Relaxed surfaces of NaNbO3 (Pnma)

Miller indices refer to the conventional cell with roughly a = 5.6 Å, b = 7.8 Å, c = 5.5 Å. A slab's termination, or an adsorbate's site, needn't be the most stable one. Unless it was free, the lattice is the bulk crystal's, which may come from another functional.

A (120) slab (16 Na, 16 Nb and 48 O atoms), relaxed in r2SCAN with the first 28 atoms held:
80
Lattice="5.4543 0 0 0 13.5109 0 0 0 27.314" pbc="T T F"
O 0.387 1.234 11.32
Na 2.699 8.048 11.361
O 4.304 12.421 11.715
O 1.577 6.009 11.957
O 4.304 5.339 12.178
O 1.577 12.439 12.42
Na 5.426 3.301 12.774
O 3.114 10.115 12.815
Nb 0 0.049 12.862
O 2.34 3.494 12.909
Nb 0 6.804 12.862
Na 0.028 10.308 12.951
O 3.877 1.17 13.305
O 1.15 8.269 13.546
O 3.877 7.599 13.768
O 1.15 1.188 14.009
Na 2.755 5.561 14.363
O 5.067 12.375 14.405
Nb 2.727 2.309 14.452
O 0.387 5.754 14.499
Nb 2.727 9.064 14.452
Na 2.699 12.568 14.54
O 4.304 3.43 14.894
O 1.577 10.529 15.136
O 4.304 9.859 15.357
O 1.577 3.448 15.599
O 3.114 1.124 15.994
Na 5.426 7.821 15.953
O 2.436 5.975 6.884
O 2.799 12.745 6.931
Na 2.659 3.784 7.639
Na 2.773 10.546 7.707
O 4.884 3.479 8.179
Nb 2.796 6.893 8.337
O 4.144 8.199 8.26
O 0.543 10.344 8.285
Nb 2.802 0.236 8.374
O 1.667 1.749 8.479
O 4.544 0.727 8.869
O 1.291 7.712 9.108
Nb 0.003 2.459 9.502
Nb 5.424 9.208 9.526
O 3.235 5.614 9.631
Na 0.035 12.299 9.742
O 2.306 12.592 9.763
Na 0.063 5.802 9.969
O 3.844 10.241 10.068
O 1.189 3.789 10.334
O 3.885 3.055 10.648
O 1.172 10.162 10.855
O 5.051 7.832 11.243
Nb 2.761 4.484 11.31
Nb 2.717 11.265 11.34
Na 2.7 1.099 11.385
Na 5.428 1.258 15.929
Nb 5.444 4.603 15.973
Nb 0.034 11.384 16.004
O 2.323 8.037 16.071
O 3.899 5.706 16.459
O 1.158 12.814 16.666
O 3.916 12.079 16.98
O 1.117 5.628 17.246
Na 2.79 10.067 17.345
O 5.033 3.276 17.551
Na 2.762 3.569 17.572
O 0.508 10.254 17.683
Nb 2.697 6.661 17.788
Nb 2.73 13.41 17.812
O 4.018 8.157 18.206
O 1.817 1.63 18.445
O 4.394 0.609 18.835
Nb 0.075 2.122 18.94
O 3.27 5.525 19.029
Nb 0.069 8.976 18.977
O 1.417 7.67 19.054
O 2.156 12.39 19.135
Na 0.046 5.322 19.607
Na 5.386 12.085 19.675
O 0.071 3.123 20.383
O 5.163 9.893 20.43

A (001) slab (8 Na, 8 Nb and 24 O atoms), relaxed in r2SCAN with the first 16 atoms held:
40
Lattice="5.5258 0 0 0 7.7723 0 0 0 25.302" pbc="T T F"
O 5.444 1.943 10.9
Nb 0 0 11.287
Na 2.917 1.943 11.316
Nb 0 3.886 11.287
Na 2.609 5.829 11.259
O 0.082 5.829 11.674
O 1.592 0.283 12.438
O 1.592 3.603 12.438
O 4.355 0.283 12.864
O 4.355 3.603 12.864
O 2.845 5.829 13.628
Nb 2.763 0 14.015
Na 0.154 1.943 13.986
Nb 2.763 3.886 14.015
Na 5.372 5.829 14.043
O 2.681 1.943 14.402
O 4.281 0.084 7.583
O 4.281 3.802 7.583
Na 0.018 5.829 8.181
O 2.453 5.829 8.184
Na 0.024 1.943 8.467
O 2.389 1.943 8.551
Nb 2.855 3.918 8.63
Nb 2.855 7.741 8.63
O 0.922 4.108 9.636
O 0.922 7.55 9.636
O 3.709 4.076 10.263
O 3.709 7.582 10.263
O 0.946 4.076 15.039
O 0.946 7.582 15.039
O 3.684 4.108 15.666
O 3.684 7.55 15.666
Nb 0.092 3.918 16.672
Nb 0.092 7.741 16.672
Na 2.787 1.943 16.835
O 5.152 1.943 16.751
Na 2.781 5.829 17.121
O 5.216 5.829 17.118
O 1.518 0.084 17.719
O 1.518 3.802 17.719

A (100) slab (8 Na, 8 Nb and 24 O atoms), relaxed in r2SCAN with the first 16 atoms held:
40
Lattice="5.4543 0 0 0 7.7723 0 0 0 25.451" pbc="T T F"
Na 2.755 1.943 11.19
Nb 0 0 11.344
Nb 0 3.886 11.344
O 5.067 5.829 11.262
O 0.387 1.943 11.426
Na 2.699 5.829 11.498
O 3.877 0.283 12.515
O 3.877 3.603 12.515
O 1.15 4.169 12.936
O 1.15 7.489 12.936
Na 5.426 1.943 13.953
O 3.114 5.829 14.025
Nb 2.727 0 14.107
Nb 2.727 3.886 14.107
O 2.34 1.943 14.189
Na 0.028 5.829 14.261
O 1.262 3.954 7.584
O 1.262 7.704 7.584
Na 0.05 1.943 8.288
O 3.228 5.829 8.358
O 2.938 1.943 8.486
Na 0.046 5.829 8.456
Nb 2.668 3.931 8.665
Nb 2.668 7.728 8.665
O 4.593 0.173 9.656
O 4.593 3.713 9.656
O 1.803 4.092 10.293
O 1.803 7.566 10.293
O 4.53 0.206 15.158
O 4.53 3.68 15.158
O 1.866 4.06 15.795
O 1.866 7.599 15.795
Nb 5.395 0.044 16.786
Nb 5.395 3.842 16.786
Na 2.774 1.943 16.995
O 0.211 5.829 16.965
O 0.501 1.943 17.093
Na 2.777 5.829 17.163
O 3.989 0.068 17.867
O 3.989 3.818 17.867

A (010) slab (8 Na, 8 Nb and 24 O atoms), relaxed in r2SCAN with the first 16 atoms held:
40
Lattice="5.4543 0 0 0 5.5258 0 0 0 30.3646" pbc="T T F"
O 1.15 1.592 12.956
O 1.577 4.355 12.956
Nb 0 0 13.239
Nb 2.727 2.763 13.239
O 3.877 1.171 13.522
O 4.304 3.934 13.522
O 0.387 0.082 15.182
Na 5.426 2.609 15.182
O 2.34 2.845 15.182
Na 2.755 5.372 15.182
O 3.877 1.171 16.842
O 4.304 3.934 16.842
Nb 0 0 17.125
Nb 2.727 2.763 17.125
O 1.15 1.592 17.408
O 1.577 4.355 17.408
O 0.46 0.05 7.378
Na 2.71 5.39 7.481
O 3.829 1.252 8.895
O 4.042 4.042 8.871
Nb 0.012 0.056 9.088
Nb 2.787 2.771 9.51
O 1.428 4.172 9.521
O 1.234 1.505 9.6
Na 2.682 0.092 11.274
O 3.25 2.706 11.284
Na 0.109 2.975 11.292
O 5.086 5.435 11.329
O 3.096 2.672 19.036
Na 2.619 0.212 19.073
Na 0.045 2.855 19.091
O 4.932 5.468 19.08
O 1.299 1.409 20.843
O 1.494 4.268 20.764
Nb 5.394 0.009 20.854
Nb 2.716 2.819 21.277
O 4.14 1.279 21.493
O 4.353 4.014 21.47
Na 0.017 2.627 22.884
O 2.267 2.813 22.987
